Relaxed point defects in CuScSnS3 (Cmc21)

Each is one defect in a periodic cell, named by the atoms that it adds and removes. Nearby atoms may have rearranged, and its site needn't be the most stable one. Unless it was free, the lattice is the bulk crystal's, which may come from another functional.

One interstitial Sn atom (Cu10S30Sc10Sn11, charge +2), loosely relaxed in r2SCAN:
61
Lattice="0 0 9.8563 -9.507 -6.531 0 9.507 -6.531 0" pbc="T T T"
Cu -0.08 -12.361 0.008
S -0.037 -7.473 0.036
S 3.833 -7.491 0.043
S -3.839 -7.314 -0.001
S 7.651 -7.334 0.007
S -7.595 -6.976 0.046
Cu -5.62 -5.813 0.004
Cu 1.902 -6.169 0.09
Sn 1.916 -2.839 1.458
S -0.095 -11.272 2.043
S -1.812 -4.94 1.971
S 5.614 -4.938 1.986
S -5.599 -4.724 2.041
S 1.896 -5.262 2.162
Sc -0.067 -6.747 2.546
Sc -3.804 -6.511 2.485
Sc 7.618 -6.518 2.488
Sc -7.584 -6.196 2.487
Sc 3.859 -6.745 2.555
S -5.774 -8.2 3.041
S 0.046 -1.731 3.043
S 1.903 -8.485 3.119
S -2.006 -8.38 3.07
S 5.792 -8.371 3.082
Sn -3.875 -10.113 4.214
Sn -1.837 -3.55 4.199
Sn -0.034 -10.008 4.416
Sn 3.844 -10.005 4.422
Cu -1.971 -7.107 4.938
Cu 1.897 -7.134 4.942
Cu 5.769 -7.083 4.945
Cu -5.731 -6.925 4.905
S -3.791 -5.659 4.946
S 7.604 -5.663 4.94
Cu 0.056 -0.439 4.899
S -0.001 -5.776 5.009
S 3.797 -5.771 5.017
S -7.61 -5.538 4.985
Sn 1.885 -3.777 5.562
S -1.979 -8.209 6.943
S 5.793 -8.2 6.942
S -5.761 -8.116 6.879
S 0.092 -1.599 6.905
S 1.908 -8.237 6.964
Sc -0.036 -6.639 7.434
Sc 3.849 -6.63 7.444
Sc -3.792 -6.459 7.411
Sc 7.608 -6.462 7.413
Sc -7.602 -6.333 7.442
S -0.064 -11.16 7.931
S -1.852 -4.725 7.913
S -5.648 -4.615 7.926
S 1.897 -4.8 8.026
S 5.662 -4.758 7.975
Sn -0.258 -2.987 9.104
Sn 4.045 -2.956 9.074
Sn -1.822 -9.541 9.263
Sn 1.894 -9.539 9.275
Sn -3.871 -3.018 9.254
Cu -1.891 -6.009 9.786
Cu 5.692 -6.049 9.838

One interstitial Sn atom (Cu10S30Sc10Sn11, charge +3, atomic moments summing to 0.8 μB), loosely relaxed in r2SCAN:
61
Lattice="0 0 9.8563 -9.507 -6.531 0 9.507 -6.531 0" pbc="T T T"
Cu -0.067 -12.416 0.01
S 3.826 -7.468 0.036
S -0.027 -7.45 0.033
S 7.646 -7.37 0.014
S -3.838 -7.341 0.004
Cu -5.63 -5.844 0.005
S -7.592 -7.019 0.087
Cu 1.904 -6.131 0.085
Sn 1.898 -2.775 1.507
S -0.093 -11.283 2.03
S -1.832 -4.922 1.968
S 5.643 -4.925 1.977
S -5.599 -4.736 2.033
S 1.904 -5.18 2.134
Sc -0.08 -6.704 2.536
Sc 3.881 -6.709 2.54
Sc -3.797 -6.522 2.475
Sc 7.617 -6.531 2.476
Sc -7.586 -6.171 2.513
S -1.979 -8.366 3.073
S 1.899 -8.431 3.101
S 5.776 -8.366 3.072
S -5.786 -8.247 3.052
S 0.068 -1.739 3.06
Sn -3.856 -10.136 4.228
Sn -1.855 -3.58 4.231
Sn -0.033 -9.996 4.378
Sn 3.839 -9.989 4.394
Cu -1.947 -7.093 4.945
Cu 1.901 -7.079 4.925
Cu 5.744 -7.082 4.94
Cu -5.734 -6.95 4.912
S -3.803 -5.678 4.944
S 7.612 -5.692 4.947
Cu 0.057 -0.433 4.917
S -0.005 -5.737 5
S 3.809 -5.732 5.004
S -7.604 -5.563 5
Sn 1.882 -3.726 5.559
S -1.969 -8.216 6.943
S 1.907 -8.229 6.934
S 5.78 -8.203 6.94
S -5.766 -8.143 6.898
S 0.085 -1.623 6.917
Sc -0.032 -6.637 7.418
Sc 3.846 -6.628 7.426
Sc -3.788 -6.482 7.414
Sc 7.606 -6.481 7.42
Sc -7.608 -6.355 7.456
S -0.056 -11.191 7.947
S -1.847 -4.719 7.931
S -5.662 -4.648 7.933
S 1.893 -4.785 8.014
S 5.651 -4.744 7.991
Sn -0.239 -3.034 9.09
Sn 4.018 -3.003 9.076
Sn 1.895 -9.521 9.248
Sn -1.813 -9.532 9.271
Sn -3.888 -3.016 9.254
Cu 5.707 -6.059 9.835
Cu -1.899 -6.018 9.79

One interstitial Sn atom (Cu10S30Sc10Sn11, charge +1, atomic moments summing to 0.7 μB), loosely relaxed in r2SCAN:
61
Lattice="0 0 9.8563 -9.507 -6.531 0 9.507 -6.531 0" pbc="T T T"
S -0.074 -7.458 0.036
S 3.819 -7.542 0.018
Cu -5.704 -5.612 0.036
S -3.87 -7.015 0.06
S -7.596 -6.919 0.077
Cu 1.895 -6.2 0.095
Sn 2.156 -2.851 1.214
S 5.618 -4.976 1.941
S -0.113 -11.293 2.046
S -1.807 -4.889 2.005
S 1.912 -5.226 2.129
S -5.672 -4.71 2.136
Sc 3.831 -6.757 2.536
Sc -0.059 -6.699 2.546
Sc 7.635 -6.563 2.499
Sc -3.822 -6.437 2.543
Sc -7.631 -6.267 2.54
S 0.057 -1.713 3.034
S 1.86 -8.473 3.112
S 5.777 -8.388 3.068
S -2.012 -8.343 3.076
S -5.746 -8.192 3.067
Sn -3.904 -10.116 4.173
Sn -1.752 -3.457 4.186
Sn -0.064 -10.023 4.385
Sn 3.823 -9.992 4.485
Cu -1.962 -7.061 4.943
Cu 1.85 -7.113 4.927
Cu 5.71 -7.085 4.925
S 7.578 -5.7 4.93
Cu 0.014 -0.463 4.923
Cu -5.712 -6.967 5.002
S 3.772 -5.795 4.98
S -0.008 -5.733 5.006
S -7.619 -5.579 5.016
S -3.805 -5.627 4.989
Sn 1.911 -3.667 5.675
S 1.854 -8.268 6.929
S 5.763 -8.299 6.891
S -2.01 -8.196 6.945
S 0.129 -1.666 6.909
S -5.74 -8.148 6.991
Sc 3.835 -6.677 7.398
Sc -0.036 -6.612 7.421
Sc 7.578 -6.56 7.382
Sc -3.806 -6.432 7.42
Sc -7.591 -6.375 7.459
S 5.681 -4.956 7.835
S -0.086 -11.224 7.896
S -1.847 -4.695 7.879
S -5.698 -4.587 7.862
S 1.887 -4.868 8.016
Sn -1.875 -9.582 9.198
Sn 1.837 -9.564 9.235
Sn -3.896 -3.036 9.247
Sn -0.242 -3.04 9.154
Sn -4.929 -9.407 9.287
Cu 5.686 -6.112 9.781
Cu -1.824 -5.905 9.797
Cu -0.13 -12.386 9.855
S 7.653 -7.412 9.855

S in place of one Sc atom (Cu10S31Sc9Sn10, charge +1), loosely relaxed in r2SCAN:
60
Lattice="0 0 9.8563 -9.507 -6.531 0 9.507 -6.531 0" pbc="T T T"
S -7.609 -7.396 0.031
S -3.801 -7.414 0.018
S 3.8 -7.416 0.023
S 7.607 -7.398 0.032
Cu -1.879 -6.042 0.032
Cu 1.88 -6.045 0.038
S 0.001 -11.428 1.996
S -5.609 -4.959 2.012
S 5.619 -4.955 2.014
S -1.699 -4.935 2.005
S 1.715 -4.937 2.007
Sc -3.787 -6.704 2.545
Sc 3.784 -6.686 2.542
Sc -7.61 -6.545 2.491
Sc 7.616 -6.547 2.495
S 0.007 -5.948 2.702
S -2.016 -8.488 3.093
S 2.012 -8.478 3.091
S -5.77 -8.385 3.093
S 5.764 -8.39 3.086
S -0.006 -1.841 3.129
Sn -0.008 -9.927 4.203
Sn -3.739 -10.097 4.281
Sn 3.743 -10.084 4.275
S -0.006 -5.685 4.787
Sn -2.01 -3.099 4.75
Sn 2.03 -3.07 4.841
Cu -1.879 -7.097 4.916
Cu 1.856 -7.1 4.918
Cu -5.668 -6.991 4.914
Cu 5.645 -6.99 4.9
S -3.73 -5.719 4.944
S 3.711 -5.709 4.949
Cu -0.001 -0.462 4.922
S -7.596 -5.673 4.967
S 7.583 -5.678 4.966
S -5.761 -8.208 6.91
S -1.915 -8.235 6.909
S 1.924 -8.236 6.912
S 5.761 -8.197 6.899
S 0.002 -1.651 6.923
Sc -3.764 -6.524 7.399
Sc 3.774 -6.527 7.398
Sc 0.004 -6.655 7.541
Sc -7.604 -6.435 7.472
Sc 7.604 -6.436 7.47
S -0.003 -11.247 7.996
S -1.859 -4.784 7.967
S 1.853 -4.787 7.971
S -5.665 -4.749 7.966
S 5.65 -4.742 7.976
Sn 3.818 -3.07 9.181
Sn -3.856 -3.035 9.161
Sn -0.015 -3.001 9.214
Sn -1.878 -9.478 9.27
Sn 1.854 -9.493 9.263
Cu -0.001 -12.558 9.849
S -0.004 -7.497 9.842
Cu -5.714 -6.028 9.834
Cu 5.71 -6.031 9.838

S in place of one Sc atom (Cu10S31Sc9Sn10, charge -1), loosely relaxed in r2SCAN:
60
Lattice="0 0 9.8563 -9.507 -6.531 0 9.507 -6.531 0" pbc="T T T"
Cu -0.012 -12.563 0.006
S -7.645 -7.409 0.039
Cu 5.725 -6.003 0.017
S 0.012 -7.447 0.056
S 3.79 -7.366 0.115
S 7.574 -7.405 0.074
Cu 1.895 -5.997 0.112
S -2.508 -4.629 1.59
S -0.052 -11.417 2.005
S -5.821 -4.931 2.003
S 5.646 -4.898 2.042
S 1.931 -4.849 2.137
Sc -7.663 -6.56 2.505
Sc -3.868 -6.569 2.455
Sc 3.838 -6.644 2.626
Sc 7.577 -6.543 2.562
S 0.156 -5.629 2.863
S 2.057 -8.468 3.13
S -5.786 -8.382 3.06
S -2.011 -8.4 3.054
S -0.005 -1.816 3.062
S 5.712 -8.315 3.161
Sn -1.86 -3.657 3.897
Sn -0.001 -9.838 4.165
Sn 3.773 -10.073 4.314
Sn -3.7 -9.993 4.272
Sn 2.06 -3.156 4.718
Cu -5.7 -7.028 4.899
Cu -1.756 -7.037 4.893
S -3.741 -5.786 4.917
S 0.209 -5.788 4.949
Cu -0.011 -0.511 4.922
Cu 2.051 -7.21 5.02
Cu 5.7 -6.993 5.015
S -7.614 -5.691 4.98
S 3.756 -5.678 5.038
S 7.607 -5.654 4.994
S -5.769 -8.221 6.912
S -1.901 -8.212 6.91
S -0.011 -1.636 6.941
S 1.953 -8.261 7.036
S 5.71 -8.155 6.975
Sc -3.803 -6.517 7.39
Sc -7.623 -6.453 7.472
Sc 3.822 -6.535 7.477
Sc 7.569 -6.491 7.462
Sc 0.026 -6.642 7.586
S -0.013 -11.25 8.021
S -5.688 -4.782 7.994
S -1.905 -4.79 7.957
S 1.838 -4.779 8.026
S 5.663 -4.708 8.021
Sn -1.807 -9.488 9.247
Sn -0.006 -3.06 9.162
Sn 3.852 -3.018 9.213
Sn -3.775 -3.072 9.337
Sn 1.931 -9.478 9.353
S -3.843 -7.479 9.848
Cu -1.87 -6.111 9.847
Cu -5.717 -6.079 9.855

S in place of one Sc atom (Cu10S31Sc9Sn10, charge -3), loosely relaxed in r2SCAN:
60
Lattice="0 0 9.8563 -9.507 -6.531 0 9.507 -6.531 0" pbc="T T T"
Cu -0.04 -12.574 0.018
S -3.882 -7.498 0.015
Cu -5.745 -6.071 0.003
S -7.66 -7.421 0.078
S 3.791 -7.41 0.129
S 7.549 -7.368 0.105
Cu 1.884 -6.142 0.088
Cu 5.675 -5.993 0.057
S -2.516 -4.737 1.632
S 0.263 -4.869 1.803
S -0.031 -11.386 2.012
S -5.819 -4.929 2.011
S 5.667 -4.892 2.079
S 2.336 -4.594 2.07
Sc -3.907 -6.622 2.515
Sc 3.871 -6.668 2.613
Sc -7.657 -6.568 2.589
Sc 7.603 -6.532 2.595
S -2.013 -8.422 3.027
S 2.058 -8.448 3.083
S -5.762 -8.321 3.125
S -0.026 -1.684 3.128
S 5.724 -8.304 3.156
Sn -1.533 -3.898 3.874
Sn 0.041 -9.818 4.158
Sn -3.693 -9.957 4.299
Sn 3.86 -10.025 4.268
Sn 2.054 -3.694 4.576
Cu -1.825 -7.066 4.847
Cu 1.965 -7.133 4.924
Cu -5.713 -7.001 4.959
Cu 5.781 -7.032 5.023
S -3.753 -5.756 4.953
S -7.604 -5.627 5.017
S 7.587 -5.598 5.03
Cu -0.003 -0.441 5.02
S 0.095 -5.804 5.085
S 3.783 -5.72 5.068
S -1.961 -8.263 6.896
S -5.779 -8.229 6.923
S 1.938 -8.247 6.984
S 5.691 -8.17 6.99
S -0.044 -1.608 6.96
Sc -3.843 -6.564 7.402
Sc -0.033 -6.63 7.458
Sc 3.8 -6.552 7.537
Sc -7.659 -6.528 7.459
Sc 7.584 -6.514 7.489
S -0.01 -11.243 8.041
S -5.673 -4.801 7.988
S -1.944 -4.818 8.004
S 5.601 -4.765 8.011
S 1.81 -4.787 8.122
Sn 3.808 -3.032 9.231
Sn -1.864 -9.491 9.28
Sn 1.842 -9.512 9.292
Sn -3.81 -3.17 9.262
Sn -0.044 -3.156 9.425
Cu -1.914 -6.211 9.819
S -0.037 -7.609 9.852

Cu in place of one S atom (Cu11S29Sc10Sn10, charge +1), relaxed in r2SCAN:
60
Lattice="0 0 9.8563 -9.507 -6.531 0 9.507 -6.531 0" pbc="T T T"
Cu -0.001 -12.523 0
S -3.734 -7.41 0.046
Cu -1.881 -6.019 0.026
Cu 1.873 -6.027 0.028
Cu -0.006 -7.67 0.087
S -7.603 -7.385 0.05
S 3.744 -7.404 0.057
S 7.599 -7.383 0.053
S 0.005 -11.441 2.029
S -5.683 -4.915 2.008
S -1.882 -4.912 2.007
S 1.894 -4.921 2.018
S 5.696 -4.916 2.019
Sc -7.591 -6.566 2.515
Sc -3.771 -6.581 2.532
Sc 3.792 -6.582 2.542
Sc 7.607 -6.567 2.521
Sc 0.002 -6.53 2.655
S -5.689 -8.372 3.059
S 1.869 -8.352 3.057
S 5.707 -8.379 3.066
S -1.858 -8.348 3.058
S 0.003 -1.834 3.059
Sn -3.795 -10.113 4.293
Sn 0.002 -10.101 4.303
Sn 3.809 -10.12 4.287
Sn -1.922 -3.461 4.26
Sn 1.929 -3.47 4.254
Cu -5.703 -7.076 4.928
Cu -1.892 -7.061 4.932
Cu 1.897 -7.071 4.929
Cu 5.701 -7.078 4.929
Cu 0.001 -0.544 4.93
S -7.603 -5.706 4.972
S -3.806 -5.698 4.981
S 0.006 -5.663 4.992
S 3.807 -5.694 4.989
S 7.606 -5.708 4.975
S -1.861 -8.128 6.95
S -5.676 -8.176 6.956
S 5.688 -8.17 6.964
S 1.877 -8.143 6.951
S 0.006 -1.659 6.952
Sc 0.007 -6.406 7.378
Sc -7.603 -6.52 7.456
Sc -3.796 -6.484 7.452
Sc 3.798 -6.497 7.463
Sc 7.621 -6.52 7.458
S 0.002 -11.268 7.966
S -5.723 -4.706 8.036
S -1.883 -4.724 8.037
S 1.888 -4.728 8.045
S 5.724 -4.692 8.03
Sn -1.839 -9.511 9.167
Sn 1.828 -9.504 9.176
Sn -3.841 -2.978 9.239
Sn 3.831 -2.987 9.228
Sn -0.007 -2.979 9.257
Cu -5.671 -6.057 9.855
Cu 5.677 -6.035 9.852

Cu in place of one S atom (Cu11S29Sc10Sn10, charge +3), loosely relaxed in r2SCAN:
60
Lattice="0 0 9.8563 -9.507 -6.531 0 9.507 -6.531 0" pbc="T T T"
S 3.789 -7.437 0.035
S -7.447 -7.344 0.024
S 7.616 -7.34 0.042
Cu -5.554 -5.991 0.003
S -3.678 -7.437 0.063
Cu 5.62 -6.09 0.094
Cu 0.087 -12.955 0.364
Sn -2.026 -9.653 0.827
S -1.802 -4.911 1.946
S 2.013 -4.872 1.945
S 0.032 -11.372 1.982
S -5.613 -4.864 1.999
S 5.825 -4.812 2.02
Sc 3.82 -6.621 2.478
Sc -3.747 -6.52 2.488
Sc 0.139 -6.52 2.458
Sc -7.434 -6.56 2.558
Sc 7.661 -6.596 2.598
S -5.62 -8.352 3.046
S 1.974 -8.364 3.014
S 5.761 -8.329 3.049
S 0.076 -1.769 3.044
S -1.773 -8.37 3.064
Sn -1.794 -3.547 4.216
Sn 1.962 -3.486 4.214
Sn 0.172 -10.057 4.276
Sn 3.937 -10.054 4.306
Sn -3.837 -10.206 4.526
Cu 1.896 -7.056 4.844
Cu -5.614 -7.1 4.928
Cu 5.748 -7.057 4.927
Cu -1.809 -6.963 4.908
S 3.856 -5.668 4.934
S 0.073 -5.626 4.881
Cu 0.079 -0.519 4.936
S -7.508 -5.7 5.011
S -3.717 -5.721 4.957
S 7.651 -5.674 5.045
S -1.573 -8.143 6.833
S 1.961 -8.14 6.818
S -5.472 -8.272 6.926
S 5.658 -8.283 6.895
S 0.097 -1.481 7.027
Sc -7.273 -6.652 7.403
Sc 7.459 -6.732 7.409
Sc 0.14 -6.275 7.389
Sc -3.666 -6.457 7.457
Sc 3.815 -6.54 7.457
Cu -2.454 -9.758 7.91
S 5.717 -4.882 8.033
S -5.592 -4.794 7.951
S -1.807 -4.694 7.991
S 1.997 -4.655 7.974
Sn 0.445 -9.53 8.311
Sn -4.107 -3.045 9.309
Sn 3.74 -3.021 9.298
Sn -0.119 -2.948 9.269
S 0.122 -7.405 9.811
Cu -1.806 -6.079 9.803
Cu 1.952 -6.009 9.8

Cu in place of one S atom (Cu11S29Sc10Sn10, charge -1), loosely relaxed in r2SCAN:
60
Lattice="0 0 9.8563 -9.507 -6.531 0 9.507 -6.531 0" pbc="T T T"
S -7.584 -7.388 0.035
S -3.742 -7.402 0.046
S 7.578 -7.378 0.047
Cu 5.629 -6.045 -0.001
S 3.693 -7.33 0.062
Cu -1.188 -5.696 0.096
Cu 1.283 -5.678 0.092
Cu 0.065 -7.728 0.18
S 0.005 -11.453 2.015
S -5.714 -4.92 2.005
S 5.72 -4.904 2.021
S -1.979 -4.839 2.06
S 1.964 -4.816 2.093
Sc -7.602 -6.599 2.501
Sc -3.804 -6.596 2.5
Sc 3.804 -6.567 2.507
Sc 7.606 -6.588 2.506
Sc -0.001 -6.394 2.65
S -1.822 -8.298 3.033
S 1.821 -8.297 3.013
S -5.682 -8.366 3.065
S 5.673 -8.361 3.069
S -0.007 -1.839 3.066
Sn -0.01 -9.994 4.236
Sn -3.824 -10.174 4.324
Sn 3.811 -10.16 4.289
Sn -1.933 -3.494 4.321
Sn 1.914 -3.475 4.351
Cu -5.698 -7.064 4.927
Cu 1.835 -7.062 4.925
Cu 5.678 -7.056 4.924
Cu -1.847 -7.037 4.93
Cu -0.003 -0.536 4.927
S -7.601 -5.718 4.96
S -3.792 -5.694 4.952
S 3.772 -5.685 4.968
S 7.594 -5.71 4.967
S -0.001 -5.594 5.047
S -5.667 -8.215 6.937
S -1.846 -8.166 6.926
S 1.882 -8.172 6.925
S 5.666 -8.184 6.945
S -0.01 -1.63 6.95
Sc -7.558 -6.534 7.449
Sc -3.761 -6.532 7.467
Sc 0.019 -6.482 7.465
Sc 3.763 -6.49 7.49
Sc 7.557 -6.51 7.472
S -5.617 -4.837 7.91
S 5.628 -4.799 7.948
S 0.009 -11.289 7.957
S -1.94 -4.718 8.045
S 1.907 -4.692 8.005
Sn -1.598 -9.492 9.239
Sn 1.666 -9.523 9.216
Sn -3.997 -3.023 9.202
Sn 0.006 -3.022 9.205
Sn 4.02 -2.979 9.252
Cu -0.004 -12.559 9.845
Cu -5.633 -6.054 9.835

Cu in place of one S atom (Cu11S29Sc10Sn10, charge -3), loosely relaxed in r2SCAN:
60
Lattice="0 0 9.8563 -9.507 -6.531 0 9.507 -6.531 0" pbc="T T T"
S -7.539 -7.437 0.048
S 7.566 -7.44 0.047
S -3.814 -7.255 0.02
S 0 -7.327 0.03
S 3.805 -7.284 0.024
Cu 0.001 -12.519 0.084
S -5.765 -4.87 2.011
S 5.785 -4.876 2.003
S -1.901 -4.818 1.981
S 1.926 -4.822 1.973
S 0.013 -11.507 2.076
Sc -7.649 -6.576 2.504
Sc 0.01 -6.554 2.457
Sc 7.673 -6.574 2.497
Sc -3.787 -6.508 2.484
Sc 3.801 -6.521 2.488
S -1.936 -8.206 2.987
S 1.939 -8.211 3.023
S -5.638 -8.338 3.058
S 5.652 -8.348 3.052
S 0.013 -1.868 3.056
Sn -3.556 -9.906 4.162
Sn 3.567 -9.916 4.177
Sn -1.934 -3.559 4.288
Sn 1.947 -3.571 4.281
Cu -5.676 -7.055 4.924
Cu 5.634 -7.087 4.923
Cu -1.952 -6.983 4.907
Cu 1.955 -6.953 4.92
S -3.836 -5.605 4.947
S -0.007 -5.594 4.928
S 3.844 -5.598 4.948
Cu 0.004 -0.56 4.908
S 7.58 -5.787 4.973
S -7.6 -5.738 4.968
Sn -0.06 -10.224 5.699
S -1.86 -8.089 6.891
S 1.862 -8.095 6.876
S -5.616 -8.158 6.954
S 5.625 -8.169 6.963
S 0.011 -1.559 6.984
Sc -3.748 -6.47 7.409
Sc 3.744 -6.487 7.413
Sc -7.544 -6.488 7.452
Sc 7.555 -6.491 7.459
Sc 0.012 -6.449 7.451
S -5.634 -4.715 7.906
S 5.625 -4.74 7.916
Cu -0.007 -11.256 7.965
S -1.89 -4.633 7.978
S 1.888 -4.639 7.971
Sn -1.909 -10.103 9.129
Sn 1.868 -10.141 9.181
Sn -0.001 -3.027 9.183
Sn -3.913 -2.873 9.301
Sn 3.914 -2.851 9.303
Cu -1.84 -5.983 9.81
Cu 1.847 -5.989 9.804
Cu 5.699 -5.975 9.844
Cu -5.707 -5.931 9.835

Cu in place of one S atom (Cu11S29Sc10Sn10, charge +2, atomic moments summing to 0.6 μB), loosely relaxed in r2SCAN:
60
Lattice="0 0 9.8563 -9.507 -6.531 0 9.507 -6.531 0" pbc="T T T"
S 0.086 -7.441 0.006
S 3.796 -7.398 0.028
S -7.526 -7.305 0.005
S 7.617 -7.316 0.03
Cu -5.618 -5.986 0.007
Cu 5.628 -6.04 0.001
S -3.724 -7.424 0.067
Cu 0.042 -12.764 0.215
Sn -2.04 -9.606 0.737
S 0.012 -11.352 2.004
S -5.642 -4.851 2.003
S -1.819 -4.911 1.954
S 1.988 -4.872 1.961
S 5.797 -4.821 2.003
Sc 3.821 -6.6 2.48
Sc -7.486 -6.549 2.525
Sc -3.776 -6.513 2.492
Sc 0.12 -6.526 2.48
Sc 7.659 -6.579 2.563
S 1.964 -8.351 3.042
S -5.656 -8.335 3.043
S 5.76 -8.313 3.048
S 0.058 -1.757 3.05
S -1.817 -8.362 3.069
Sn -1.812 -3.559 4.222
Sn 1.956 -3.496 4.223
Sn 3.922 -10.051 4.302
Sn 0.141 -9.991 4.336
Sn -3.811 -10.167 4.491
Cu -5.637 -7.059 4.906
Cu 1.899 -7.078 4.909
Cu -1.831 -6.993 4.939
Cu 5.763 -7.035 4.924
S -3.736 -5.685 4.946
S 0.06 -5.651 4.906
S 3.838 -5.676 4.944
Cu 0.074 -0.491 4.93
S -7.525 -5.669 5.004
S 7.651 -5.646 5.02
S -5.54 -8.256 6.892
S -1.774 -8.158 6.872
S 1.918 -8.188 6.886
S 5.669 -8.238 6.904
S 0.069 -1.49 7.001
Sc -7.318 -6.634 7.393
Sc 7.482 -6.648 7.417
Sc -3.673 -6.497 7.431
Sc 3.803 -6.53 7.448
Sc 0.057 -6.437 7.391
Cu -1.737 -10.131 7.918
S -5.607 -4.796 7.944
S -1.828 -4.721 7.989
S 1.946 -4.703 7.975
S 5.787 -4.744 7.98
Sn 0.897 -9.732 8.727
Sn 3.807 -3.056 9.19
Sn -0.092 -2.98 9.213
Sn -4.097 -3.039 9.258
Cu -1.836 -6.085 9.808
Cu 1.914 -6.026 9.818

Cu in place of one S atom (Cu11S29Sc10Sn10, charge -2, atomic moments summing to 0.6 μB), loosely relaxed in r2SCAN:
60
Lattice="0 0 9.8563 -9.507 -6.531 0 9.507 -6.531 0" pbc="T T T"
S -7.528 -7.43 0.035
S 7.56 -7.381 0.013
S -3.808 -7.289 0.019
S -0.002 -7.349 0.034
S 3.81 -7.282 0.015
Cu 0.033 -12.662 0.137
S 0.022 -11.479 2.019
S -5.739 -4.87 2
S 5.756 -4.868 1.987
S -1.891 -4.841 1.992
S 1.904 -4.845 1.989
Sc 0.004 -6.593 2.476
Sc -7.643 -6.549 2.517
Sc -3.778 -6.528 2.485
Sc 3.798 -6.533 2.486
Sc 7.665 -6.535 2.495
S -1.945 -8.256 2.996
S 1.949 -8.256 3.012
S 5.69 -8.326 3.05
S -5.67 -8.33 3.054
S 0.002 -1.839 3.055
Sn -3.629 -9.917 4.148
Sn 3.61 -9.93 4.174
Sn -1.936 -3.563 4.281
Sn 1.927 -3.568 4.28
Cu -5.703 -7.043 4.921
Cu -1.94 -7.023 4.905
Cu 1.943 -7.026 4.924
Cu 5.693 -7.037 4.909
S -0.004 -5.654 4.948
S 3.817 -5.636 4.946
Cu 0.001 -0.527 4.903
S -7.6 -5.707 4.981
S 7.606 -5.709 4.964
S -3.816 -5.643 4.953
Sn -0.075 -10.126 5.808
S -5.603 -8.166 6.945
S 5.626 -8.166 6.932
S -1.859 -8.123 6.915
S 1.857 -8.132 6.917
S 0.005 -1.54 6.973
Sc -7.502 -6.519 7.433
Sc -3.762 -6.454 7.426
Sc 3.745 -6.482 7.409
Sc 7.514 -6.507 7.414
Sc 0.015 -6.439 7.484
S -5.622 -4.706 7.918
S 5.615 -4.71 7.882
S -1.887 -4.643 7.988
S 1.885 -4.643 7.981
Cu 0.003 -11.27 8.07
Sn -1.937 -9.954 9.008
Sn 1.916 -10.069 9.191
Sn -0.012 -3.006 9.184
Sn -3.889 -2.86 9.285
Sn 3.867 -2.899 9.291
Cu -1.853 -5.996 9.824
Cu 1.845 -5.993 9.817
Cu -5.688 -5.946 9.832
Cu 5.677 -5.935 9.81

Cu in place of one S atom (Cu11S29Sc10Sn10, charge -4, atomic moments summing to 0.6 μB), loosely relaxed in r2SCAN:
60
Lattice="0 0 9.8563 -9.507 -6.531 0 9.507 -6.531 0" pbc="T T T"
S -7.531 -7.461 0.038
S -3.817 -7.259 0.023
S 0.003 -7.3 0.049
S 3.815 -7.192 0.043
Cu -0.012 -12.632 0.074
S 7.513 -7.494 0.052
S -0.002 -11.541 2.034
S -5.77 -4.889 2.002
S 5.788 -4.889 2.022
S -1.909 -4.82 2.007
S 1.926 -4.819 2.02
Sc -7.657 -6.591 2.468
Sc 7.662 -6.599 2.476
Sc -3.788 -6.517 2.484
Sc 0.012 -6.538 2.477
Sc 3.803 -6.515 2.515
S -1.922 -8.206 2.994
S 1.937 -8.212 3.032
S 0.01 -1.909 3.029
S -5.628 -8.355 3.058
S 5.632 -8.369 3.056
Sn 3.568 -9.966 4.181
Sn -3.526 -9.929 4.173
Sn -1.939 -3.557 4.312
Sn 1.963 -3.526 4.305
Cu -0.002 -0.553 4.848
Cu -5.686 -7.067 4.923
Cu 5.623 -7.108 4.932
Cu -1.924 -6.975 4.911
Cu 1.962 -6.942 4.915
S -7.606 -5.763 4.94
S -3.835 -5.621 4.941
S 0.008 -5.579 4.948
S 7.568 -5.824 4.961
S 3.856 -5.586 4.958
Sn -0.108 -10.293 5.775
S -5.619 -8.183 6.949
S -1.854 -8.056 6.909
S 1.905 -8.036 6.905
S 0.009 -1.686 6.887
S 5.624 -8.17 6.982
Sc -3.774 -6.47 7.414
Sc 3.806 -6.431 7.422
Sc -7.628 -6.483 7.452
Sc 7.658 -6.494 7.476
Sc 0.009 -6.407 7.477
S -5.668 -4.764 7.86
S 5.695 -4.715 7.907
Cu 0.021 -11.275 8.026
S -1.906 -4.647 7.992
S 1.91 -4.631 7.99
Sn 1.837 -9.927 9.025
Sn -1.765 -10.004 9.135
Sn -0.048 -2.978 9.158
Sn -4.103 -2.87 9.307
Sn 3.952 -2.905 9.262
Cu -1.863 -5.97 9.838
Cu -5.713 -5.947 9.808
Cu 1.836 -5.937 9.847
Cu 5.734 -5.928 9.832
